Relaxed structures from a DFT study of interstitial Cu at the Frank partial of interstitial type in Si (Fd-3m)

They can include metastable forms and reference structures, such as a clean host or a free molecule. Learned potentials proposed many of the starting structures, and made any amorphous part.

The defect in the dipole's cell (CuSi624, charge +1), relaxed in r2SCAN:
625
Lattice="20.0514 -20.3168 -0.0005 20.2121 20.3168 -0.0013 0 0 15.3992" pbc="T T T"
Si 25.357 -12.397 0.02
Si 18.648 -9.757 0.018
Si 14.127 -9.146 0.003
Si 20.896 -9.012 0.039
Si 14.138 -6.759 0.042
Si 25.552 6.807 0.038
Si 18.797 9.021 0.038
Si 25.576 9.197 0.001
Si 21.044 9.774 0.017
Si 14.339 12.393 0.02
Si 25.371 -10.054 0.058
Si 27.656 -9.53 0.102
Si 27.653 -7.149 0.117
Si 20.918 -6.662 0.078
Si 29.923 -6.587 0.129
Si 23.198 -5.982 0.099
Si 16.372 -5.892 0.067
Si 23.234 -3.608 0.138
Si 16.384 -3.514 0.117
Si 11.8 -2.809 0.12
Si 18.662 -2.736 0.128
Si 21.031 2.753 0.125
Si 27.834 3.171 0.086
Si 23.305 3.543 0.113
Si 16.45 3.604 0.139
Si 23.322 5.923 0.064
Si 16.494 5.979 0.099
Si 9.777 6.558 0.131
Si 18.772 6.671 0.078
Si 12.041 7.136 0.118
Si 12.04 9.516 0.102
Si 14.323 10.05 0.058
Si 29.942 -4.198 0.172
Si 25.524 -2.916 0.164
Si 18.71 -0.364 0.191
Si 20.984 0.381 0.19
Si 14.164 2.893 0.167
Si 9.757 4.162 0.176
Si 25.474 -0.492 0.276
Si 14.175 0.473 0.279
Cu 29.444 1.607 0.327
Si 11.914 -0.294 0.426
Si 27.782 -0.02 0.451
Si 8.299 -1.335 1.472
Si 6.011 -1.134 1.597
Si 33.705 1.146 1.584
Si 31.423 1.364 1.573
Si 35.854 -1.95 1.745
Si 33.744 -1.117 1.688
Si 5.952 1.127 1.654
Si 3.842 1.957 1.739
Si 37.81 1.983 1.733
Si 22.086 18.352 1.732
Si 19.745 -19.146 1.75
Si 17.562 -15.993 1.836
Si 6.385 -4.761 1.84
Si 8.504 -3.63 1.84
Si 33.327 4.808 1.843
Si 22.13 16.011 1.835
Si 19.939 19.16 1.75
Si 24.117 -16.061 1.869
Si 19.757 -15.202 1.854
Si 26.441 -13.254 1.944
Si 13.089 -13.185 1.87
Si 19.753 -12.872 1.898
Si 15.273 -12.22 1.889
Si 21.988 -12.146 1.919
Si 15.276 -9.864 1.926
Si 10.811 -9.56 1.894
Si 17.505 -9.013 1.947
Si 10.856 -7.183 1.889
Si 33.336 -4.746 1.901
Si 35.627 -4.25 1.87
Si 31.203 3.695 1.852
Si 6.362 4.738 1.898
Si 28.836 7.24 1.898
Si 22.192 9.037 1.945
Si 28.885 9.616 1.894
Si 24.418 9.9 1.924
Si 17.706 12.153 1.919
Si 24.429 12.256 1.886
Si 19.939 12.885 1.897
Si 13.255 13.245 1.946
Si 26.613 13.23 1.866
Si 19.936 15.216 1.854
Si 28.74 -10.447 2.031
Si 22.008 -9.812 1.961
Si 24.283 -9.19 1.985
Si 31.005 -7.511 2.042
Si 24.303 -6.829 2.021
Si 17.52 -6.652 1.988
Si 26.584 -6.219 2.047
Si 12.979 -6.025 1.971
Si 19.782 -5.88 2.007
Si 12.967 -3.59 2.035
Si 19.813 -3.517 2.048
Si 15.228 -2.734 2.05
Si 24.453 2.76 2.046
Si 19.88 3.532 2.048
Si 19.913 5.896 2.006
Si 26.701 6.098 1.982
Si 13.108 6.204 2.047
Si 22.173 6.676 1.987
Si 15.387 6.824 2.021
Si 8.694 7.491 2.041
Si 15.41 9.187 1.985
Si 17.684 9.818 1.96
Si 10.957 10.43 2.031
Si 26.617 -3.815 2.086
Si 22.101 -2.788 2.067
Si 22.123 -0.409 2.122
Si 17.57 0.423 2.123
Si 17.594 2.799 2.066
Si 10.791 3.155 2.136
Si 26.69 3.672 2.076
Si 13.07 3.798 2.082
Si 28.91 -3.236 2.155
Si 15.304 -0.34 2.176
Si 24.389 0.36 2.183
Si 10.877 0.719 2.425
Si 28.83 -0.83 2.49
Si 8.825 -0.066 3.335
Si 30.866 0.037 3.379
Si 5.034 -1.923 3.544
Si 34.65 1.947 3.549
Si 32.551 -1.606 3.607
Si 2.879 -1.156 3.647
Si 36.805 1.17 3.646
Si 7.151 1.597 3.574
Si 20.756 -18.342 3.68
Si 36.846 -1.143 3.67
Si 2.842 1.156 3.663
Si 18.932 18.355 3.682
Si 20.831 -16 3.775
Si 23.048 -15.263 3.797
Si 16.472 -15.223 3.768
Si 23.077 -12.95 3.841
Si 16.433 -12.902 3.811
Si 18.646 -12.097 3.827
Si 11.957 -10.222 3.819
Si 9.707 -6.532 3.804
Si 5.181 -4.212 3.756
Si 9.727 -4.143 3.789
Si 32.254 -3.893 3.823
Si 7.444 3.881 3.82
Si 29.961 4.184 3.793
Si 34.515 4.237 3.76
Si 29.989 6.574 3.806
Si 32.126 7.731 3.798
Si 27.737 10.265 3.821
Si 21.05 12.115 3.826
Si 27.783 12.627 3.797
Si 23.261 12.926 3.808
Si 16.616 12.956 3.842
Si 23.225 15.247 3.766
Si 16.646 15.27 3.799
Si 18.86 16.013 3.775
Si 25.357 -12.396 3.87
Si 25.371 -10.054 3.908
Si 18.649 -9.756 3.869
Si 14.118 -9.158 3.854
Si 20.898 -9.01 3.889
Si 14.134 -6.767 3.893
Si 20.921 -6.659 3.929
Si 23.2 -5.974 3.949
Si 16.369 -5.896 3.917
Si 23.323 5.921 3.916
Si 16.494 5.979 3.949
Si 18.772 6.67 3.928
Si 25.549 6.819 3.905
Si 18.797 9.021 3.888
Si 25.573 9.205 3.858
Si 21.044 9.774 3.867
Si 14.323 10.05 3.909
Si 14.339 12.393 3.873
Si 27.656 -9.529 3.953
Si 27.654 -7.148 3.97
Si 29.924 -6.59 3.989
Si 29.948 -4.203 4.046
Si 23.241 -3.598 3.989
Si 16.382 -3.517 3.967
Si 25.528 -2.894 4.017
Si 11.799 -2.808 3.97
Si 18.66 -2.737 3.978
Si 18.709 -0.365 4.04
Si 20.985 0.38 4.041
Si 21.031 2.752 3.977
Si 27.902 2.828 3.958
Si 14.165 2.893 4.016
Si 23.307 3.538 3.969
Si 16.451 3.604 3.989
Si 9.757 4.162 4.026
Si 9.777 6.558 3.981
Si 12.041 7.136 3.969
Si 12.04 9.516 3.953
Si 25.516 -0.47 4.129
Si 14.175 0.473 4.129
Si 11.914 -0.294 4.276
Si 27.776 0.292 4.276
Si 8.298 -1.335 5.322
Si 31.387 1.346 5.341
Si 6.01 -1.133 5.447
Si 33.675 1.145 5.45
Si 33.747 -1.116 5.529
Si 5.95 1.128 5.504
Si 19.744 -19.146 5.6
Si 35.854 -1.95 5.596
Si 3.84 1.957 5.589
Si 37.809 1.982 5.583
Si 22.087 18.353 5.582
Si 19.94 19.161 5.603
Si 24.117 -16.061 5.719
Si 17.563 -15.993 5.688
Si 19.757 -15.202 5.705
Si 13.081 -13.204 5.718
Si 19.755 -12.871 5.748
Si 15.265 -12.228 5.738
Si 10.808 -9.567 5.742
Si 10.855 -7.188 5.738
Si 6.385 -4.76 5.691
Si 35.629 -4.25 5.721
Si 8.503 -3.629 5.69
Si 31.188 3.649 5.687
Si 6.361 4.738 5.748
Si 33.306 4.786 5.69
Si 28.836 7.222 5.739
Si 28.886 9.601 5.741
Si 24.428 12.258 5.739
Si 19.939 12.886 5.747
Si 26.611 13.232 5.717
Si 19.937 15.217 5.704
Si 22.129 16.013 5.684
Si 26.441 -13.254 5.794
Si 21.989 -12.145 5.769
Si 15.273 -9.87 5.776
Si 22.01 -9.81 5.811
Si 24.285 -9.185 5.835
Si 17.502 -9.016 5.797
Si 17.518 -6.655 5.838
Si 12.977 -6.027 5.821
Si 33.337 -4.741 5.752
Si 26.718 6.053 5.815
Si 22.173 6.674 5.838
Si 22.192 9.036 5.796
Si 15.411 9.187 5.836
Si 17.684 9.818 5.81
Si 24.416 9.903 5.779
Si 17.706 12.153 5.769
Si 13.255 13.25 5.797
Si 28.74 -10.447 5.881
Si 31.006 -7.511 5.897
Si 24.307 -6.822 5.87
Si 26.587 -6.208 5.896
Si 19.78 -5.882 5.857
Si 26.623 -3.799 5.932
Si 12.967 -3.592 5.885
Si 19.812 -3.519 5.898
Si 22.099 -2.789 5.916
Si 15.228 -2.735 5.899
Si 24.468 2.749 5.895
Si 17.594 2.798 5.917
Si 19.88 3.531 5.898
Si 26.728 3.61 5.876
Si 13.07 3.797 5.932
Si 19.913 5.895 5.856
Si 13.108 6.202 5.896
Si 15.387 6.824 5.871
Si 8.694 7.492 5.891
Si 10.957 10.43 5.884
Si 28.902 -3.161 5.985
Si 22.123 -0.412 5.972
Si 15.304 -0.34 6.026
Si 17.57 0.422 5.973
Si 24.388 0.353 6.024
Si 10.791 3.155 5.985
Si 28.815 -0.717 6.279
Si 10.877 0.719 6.275
Si 8.825 -0.066 7.184
Si 30.861 0.072 7.197
Si 5.033 -1.922 7.395
Si 32.536 -1.59 7.441
Si 7.151 1.597 7.424
Si 34.652 1.941 7.396
Si 20.754 -18.341 7.531
Si 2.878 -1.156 7.499
Si 36.846 -1.142 7.52
Si 2.84 1.156 7.514
Si 36.806 1.171 7.498
Si 18.931 18.355 7.533
Si 20.832 -16 7.625
Si 23.048 -15.263 7.647
Si 16.466 -15.225 7.617
Si 5.18 -4.21 7.606
Si 9.727 -4.145 7.638
Si 29.963 4.171 7.634
Si 34.51 4.231 7.605
Si 29.988 6.563 7.65
Si 32.122 7.725 7.644
Si 27.784 12.621 7.645
Si 16.648 15.269 7.648
Si 23.223 15.251 7.615
Si 18.861 16.012 7.625
Si 16.431 -12.904 7.658
Si 23.078 -12.95 7.691
Si 25.358 -12.395 7.72
Si 18.644 -12.098 7.676
Si 11.955 -10.227 7.666
Si 18.649 -9.757 7.718
Si 14.116 -9.161 7.703
Si 20.897 -9.01 7.738
Si 14.134 -6.769 7.742
Si 9.707 -6.535 7.652
Si 32.249 -3.878 7.669
Si 7.444 3.881 7.669
Si 25.561 6.791 7.738
Si 18.796 9.021 7.738
Si 25.579 9.186 7.7
Si 21.043 9.775 7.717
Si 27.738 10.257 7.665
Si 21.049 12.115 7.675
Si 14.34 12.394 7.722
Si 23.258 12.931 7.657
Si 16.617 12.956 7.692
Si 25.372 -10.052 7.757
Si 27.657 -9.526 7.801
Si 27.654 -7.144 7.817
Si 20.921 -6.659 7.778
Si 29.919 -6.566 7.829
Si 23.2 -5.973 7.798
Si 16.368 -5.898 7.766
Si 23.242 -3.597 7.838
Si 16.381 -3.518 7.817
Si 11.799 -2.81 7.82
Si 18.659 -2.738 7.827
Si 21.035 2.75 7.825
Si 27.895 2.827 7.812
Si 23.313 3.534 7.814
Si 16.45 3.603 7.838
Si 23.327 5.915 7.764
Si 16.493 5.978 7.799
Si 9.777 6.557 7.831
Si 18.771 6.67 7.777
Si 12.042 7.133 7.818
Si 12.041 9.512 7.801
Si 14.323 10.051 7.759
Si 29.938 -4.167 7.874
Si 25.528 -2.889 7.864
Si 18.709 -0.366 7.89
Si 20.983 0.378 7.889
Si 14.164 2.892 7.866
Si 9.757 4.161 7.876
Si 25.516 -0.466 7.975
Si 14.175 0.472 7.979
Si 11.914 -0.295 8.125
Si 27.773 0.305 8.123
Si 8.299 -1.335 9.171
Si 31.386 1.357 9.169
Si 6.011 -1.133 9.297
Si 33.673 1.148 9.298
Si 35.842 -1.947 9.443
Si 33.733 -1.114 9.371
Si 5.951 1.128 9.354
Si 3.841 1.957 9.438
Si 37.807 1.982 9.435
Si 22.086 18.353 9.434
Si 19.742 -19.145 9.452
Si 17.561 -15.993 9.535
Si 6.385 -4.76 9.539
Si 8.503 -3.629 9.539
Si 31.19 3.654 9.534
Si 33.307 4.788 9.538
Si 22.129 16.013 9.536
Si 19.939 19.161 9.454
Si 24.117 -16.061 9.569
Si 19.756 -15.202 9.554
Si 26.441 -13.254 9.643
Si 13.082 -13.202 9.565
Si 19.754 -12.871 9.597
Si 15.265 -12.227 9.586
Si 21.989 -12.145 9.618
Si 15.273 -9.87 9.624
Si 10.809 -9.568 9.589
Si 17.502 -9.017 9.645
Si 10.856 -7.189 9.586
Si 33.335 -4.738 9.595
Si 35.628 -4.248 9.568
Si 6.362 4.738 9.597
Si 28.838 7.219 9.583
Si 22.192 9.036 9.643
Si 28.887 9.599 9.588
Si 24.416 9.903 9.615
Si 17.706 12.153 9.62
Si 24.428 12.258 9.582
Si 19.939 12.886 9.597
Si 26.612 13.232 9.563
Si 13.253 13.253 9.644
Si 19.937 15.217 9.554
Si 28.74 -10.447 9.728
Si 22.009 -9.81 9.66
Si 24.285 -9.186 9.684
Si 31.005 -7.512 9.731
Si 24.306 -6.823 9.719
Si 17.518 -6.655 9.687
Si 26.586 -6.209 9.743
Si 12.977 -6.028 9.67
Si 19.78 -5.882 9.706
Si 12.967 -3.592 9.734
Si 19.811 -3.519 9.747
Si 15.228 -2.735 9.749
Si 24.467 2.748 9.746
Si 19.88 3.531 9.745
Si 26.727 3.609 9.727
Si 19.913 5.895 9.704
Si 26.718 6.052 9.667
Si 13.108 6.202 9.747
Si 22.173 6.674 9.683
Si 15.387 6.824 9.721
Si 8.694 7.491 9.74
Si 15.41 9.187 9.685
Si 17.684 9.818 9.661
Si 10.957 10.43 9.726
Si 26.622 -3.801 9.777
Si 28.901 -3.161 9.831
Si 22.098 -2.789 9.765
Si 22.121 -0.413 9.821
Si 17.57 0.422 9.822
Si 17.593 2.798 9.765
Si 10.791 3.155 9.835
Si 13.07 3.797 9.782
Si 15.304 -0.341 9.876
Si 24.385 0.351 9.87
Si 28.808 -0.716 10.121
Si 10.877 0.719 10.125
Si 8.825 -0.066 11.034
Si 30.856 0.081 11.023
Si 5.035 -1.923 11.244
Si 34.646 1.945 11.245
Si 32.523 -1.589 11.286
Si 2.88 -1.156 11.348
Si 36.8 1.171 11.35
Si 7.152 1.597 11.274
Si 20.756 -18.341 11.38
Si 36.838 -1.142 11.367
Si 2.842 1.156 11.364
Si 18.925 18.355 11.383
Si 20.831 -16 11.474
Si 23.048 -15.263 11.496
Si 16.468 -15.224 11.465
Si 23.077 -12.951 11.54
Si 16.432 -12.902 11.507
Si 18.645 -12.097 11.525
Si 11.956 -10.223 11.515
Si 9.707 -6.532 11.5
Si 5.181 -4.212 11.456
Si 9.727 -4.143 11.486
Si 32.25 -3.881 11.516
Si 7.445 3.881 11.519
Si 29.965 4.177 11.479
Si 34.512 4.236 11.452
Si 29.991 6.569 11.497
Si 32.125 7.73 11.491
Si 25.573 9.206 11.542
Si 27.738 10.263 11.51
Si 21.05 12.114 11.525
Si 27.784 12.626 11.492
Si 23.261 12.926 11.506
Si 16.615 12.957 11.541
Si 23.225 15.246 11.465
Si 16.645 15.271 11.497
Si 18.86 16.013 11.474
Si 25.357 -12.397 11.569
Si 25.37 -10.055 11.606
Si 18.649 -9.757 11.567
Si 27.655 -9.531 11.65
Si 14.118 -9.159 11.552
Si 20.897 -9.011 11.587
Si 14.134 -6.767 11.591
Si 20.92 -6.661 11.627
Si 23.198 -5.976 11.647
Si 16.369 -5.897 11.616
Si 23.323 5.92 11.612
Si 16.494 5.979 11.648
Si 18.772 6.67 11.626
Si 25.548 6.821 11.569
Si 18.797 9.021 11.588
Si 12.04 9.517 11.65
Si 21.044 9.774 11.565
Si 14.322 10.051 11.607
Si 14.338 12.394 11.569
Si 27.652 -7.151 11.663
Si 29.921 -6.592 11.667
Si 29.945 -4.206 11.697
Si 23.239 -3.6 11.686
Si 16.382 -3.517 11.667
Si 25.525 -2.898 11.711
Si 11.799 -2.808 11.669
Si 18.66 -2.738 11.677
Si 18.709 -0.366 11.74
Si 20.983 0.379 11.738
Si 21.031 2.752 11.674
Si 27.903 2.822 11.66
Si 14.165 2.893 11.716
Si 23.306 3.537 11.658
Si 16.45 3.603 11.688
Si 9.757 4.162 11.726
Si 9.777 6.558 11.681
Si 12.041 7.136 11.667
Si 25.508 -0.475 11.819
Si 14.175 0.473 11.828
Si 11.914 -0.294 11.975
Si 27.763 0.282 11.974
Si 8.3 -1.335 13.021
Si 31.37 1.368 13.001
Si 6.012 -1.134 13.147
Si 33.662 1.153 13.146
Si 33.726 -1.11 13.213
Si 5.952 1.127 13.204
Si 19.745 -19.146 13.301
Si 35.837 -1.945 13.292
Si 3.842 1.957 13.289
Si 37.81 1.982 13.282
Si 22.087 18.352 13.282
Si 19.939 19.16 13.301
Si 24.117 -16.061 13.419
Si 17.562 -15.993 13.384
Si 19.757 -15.203 13.403
Si 13.085 -13.193 13.413
Si 19.753 -12.872 13.446
Si 15.269 -12.224 13.435
Si 10.811 -9.56 13.438
Si 10.856 -7.183 13.435
Si 6.385 -4.762 13.39
Si 33.334 -4.742 13.442
Si 35.626 -4.248 13.418
Si 8.504 -3.63 13.389
Si 31.191 3.677 13.384
Si 6.362 4.738 13.447
Si 33.314 4.797 13.386
Si 28.84 7.236 13.426
Si 28.886 9.613 13.436
Si 24.429 12.255 13.435
Si 19.939 12.885 13.446
Si 26.613 13.23 13.414
Si 19.936 15.216 13.403
Si 22.13 16.011 13.384
Si 26.441 -13.254 13.493
Si 21.987 -12.147 13.468
Si 15.275 -9.866 13.474
Si 22.006 -9.813 13.51
Si 24.282 -9.192 13.534
Si 17.503 -9.015 13.495
Si 17.519 -6.653 13.537
Si 12.979 -6.025 13.519
Si 26.687 3.684 13.505
Si 26.701 6.105 13.495
Si 22.173 6.676 13.533
Si 22.192 9.037 13.494
Si 15.41 9.187 13.534
Si 17.684 9.818 13.51
Si 24.418 9.9 13.47
Si 17.706 12.154 13.468
Si 13.253 13.249 13.493
Si 28.74 -10.447 13.579
Si 31.004 -7.51 13.585
Si 24.3 -6.831 13.568
Si 26.581 -6.225 13.593
Si 19.781 -5.881 13.555
Si 26.612 -3.821 13.623
Si 12.967 -3.59 13.584
Si 19.812 -3.517 13.598
Si 22.101 -2.788 13.615
Si 15.228 -2.734 13.599
Si 17.593 2.799 13.616
Si 24.454 2.758 13.593
Si 19.88 3.532 13.595
Si 13.07 3.798 13.632
Si 19.913 5.895 13.555
Si 13.108 6.204 13.596
Si 15.387 6.824 13.57
Si 8.694 7.492 13.59
Si 10.956 10.431 13.578
Si 28.908 -3.252 13.652
Si 22.121 -0.41 13.672
Si 15.304 -0.34 13.726
Si 17.57 0.423 13.673
Si 24.388 0.357 13.712
Si 10.791 3.155 13.685
Si 28.813 -0.844 13.916
Si 10.877 0.719 13.975
Si 30.872 -0.014 14.79
Si 8.826 -0.067 14.884
Si 5.035 -1.923 15.093
Si 7.152 1.597 15.124
Si 34.654 1.956 15.079
Si 20.757 -18.341 15.229
Si 32.569 -1.614 15.158
Si 2.88 -1.156 15.197
Si 36.84 -1.142 15.214
Si 2.843 1.156 15.213
Si 36.806 1.172 15.197
Si 18.927 18.355 15.229
Si 20.831 -16 15.324
Si 23.048 -15.263 15.346
Si 16.472 -15.222 15.316
Si 5.181 -4.212 15.305
Si 9.727 -4.144 15.337
Si 34.514 4.244 15.303
Si 30.002 4.287 15.331
Si 32.151 7.767 15.344
Si 27.784 12.624 15.344
Si 23.225 15.247 15.315
Si 16.645 15.271 15.346
Si 18.86 16.013 15.324
Si 23.077 -12.95 15.391
Si 16.432 -12.901 15.358
Si 18.645 -12.097 15.375
Si 11.966 -10.196 15.366
Si 9.707 -6.533 15.352
Si 32.251 -3.9 15.37
Si 7.444 3.881 15.369
Si 30.012 6.66 15.356
Si 27.739 10.26 15.365
Si 21.05 12.115 15.375
Si 23.261 12.926 15.356
Si 16.616 12.957 15.391
